Relaxed crystal structures

FeSbO4 (Pmn21), relaxed in r2SCAN+U:
{"group": "Pmn2_1", "cell": {"a": 3.092, "b": 9.363, "c": 4.687}, "sites": [["Fe", "2a", 0, 0.1039, 0], ["Sb", "2a", 0, 0.6359, 0.0293], ["O", "2a", 0, 0.2879, 0.3217], ["O", "2a", 0, 0.9645, 0.7125], ["O", "2a", 0, 0.7728, 0.3257], ["O", "2a", 0, 0.478, 0.7177]]}

Na2FeO3 (C2/c), relaxed in r2SCAN+U:
{"group": "C2/c", "cell": {"a": 9.068, "b": 6.444, "c": 5.107, "beta": 96.32}, "sites": [["Fe", "4e", 0, 0.0942, 0.25], ["O", "4e", 0, 0.367, 0.25], ["O", "8f", 0.1319, 0.0614, -0.0004], ["Na", "8f", 0.1589, 0.6383, 0.2199]]}

Na2FeO3 (C2/c), relaxed in r2SCAN+U:
{"group": "C2/c", "cell": {"a": 9.217, "b": 6.479, "c": 5.314, "beta": 102.31}, "sites": [["Fe", "4e", 0, 0.0837, 0.25], ["O", "4e", 0, 0.359, 0.25], ["O", "8f", 0.1335, -0.0535, 0.0611], ["Na", "8f", 0.1619, 0.5963, 0.1457]]}

Na3FeO4 (C2/c), relaxed in r2SCAN+U:
{"group": "I2/a", "cell": {"a": 5.159, "b": 12.629, "c": 5.695, "beta": 110.17}, "sites": [["Fe", "4e", 0.25, 0.064, 0], ["Na", "4e", 0.25, 0.3144, 0], ["Na", "4e", 0.25, 0.5583, 0], ["Na", "4e", 0.25, 0.8058, 0], ["O", "8f", 0.0098, 0.0492, 0.1873], ["O", "8f", 0.4559, 0.1622, 0.2115]]}

FeSb3O8 (Amm2), relaxed in r2SCAN+U:
{"group": "Amm2", "cell": {"a": 6.616, "b": 6.487, "c": 13.654}, "sites": [["Fe", "2a", 0, 0, 0], ["Fe", "2a", 0, 0, 0.4996], ["Sb", "2b", 0.5, 0, 0.2491], ["Sb", "2b", 0.5, 0, 0.7493], ["Sb", "4d", 0, 0.245, 0.75], ["Sb", "4e", 0.5, 0.2486, 0.4986], ["O", "2a", 0, 0, 0.1592], ["O", "2a", 0, 0, 0.3418], ["O", "2a", 0, 0, 0.6554], ["O", "2a", 0, 0, 0.8431], ["O", "2b", 0.5, 0, 0.0859], ["O", "2b", 0.5, 0, 0.4079], ["O", "2b", 0.5, 0, 0.6018], ["O", "2b", 0.5, 0, 0.8973], ["O", "8f", 0.2065, 0.2416, 0.4993], ["O", "8f", 0.3015, 0.2255, 0.7502]]}
